Relaxed structures from a DFT study of a free-standing 0.43 nm thick (100) film of Mo3Al (Pm-3n); 3 atomic layers, both faces Al/Mo-terminated

They can include metastable forms, forms that only their symmetry keeps from distorting, and reference structures, such as a clean host or a free molecule. Many lattices were held, and may come from another functional.

A film (2 Al and 5 Mo atoms), relaxed in PBEsol:
7
Lattice="4.9501 0 0 0 4.9501 0 0 0 17.5" pbc="T T F"
Al 2.475 2.475 7.306
Mo 1.221 0 7.738
Mo 3.729 0 7.738
Mo 0 2.475 8.75
Mo 2.475 1.254 9.762
Mo 2.475 3.696 9.762
Al 0 0 10.194

A film (2 Al and 5 Mo atoms), relaxed in r2SCAN:
7
Lattice="4.9501 0 0 0 4.9501 0 0 0 17.5" pbc="T T F"
Al 2.475 2.475 7.301
Mo 1.219 0 7.721
Mo 3.731 0 7.721
Mo 0 2.475 8.75
Mo 2.475 1.256 9.779
Mo 2.475 3.694 9.779
Al 0 0 10.199

A film (2 Al and 5 Mo atoms, net moment 1 μB), relaxed in r2SCAN:
7
Lattice="4.9501 0 0 0 4.9501 0 0 0 17.5" pbc="T T F"
Al 2.475 2.475 7.309
Mo 1.22 0 7.713
Mo 3.73 0 7.713
Mo 0 2.475 8.75
Mo 2.475 1.255 9.787
Mo 2.475 3.695 9.787
Al 0 0 10.191
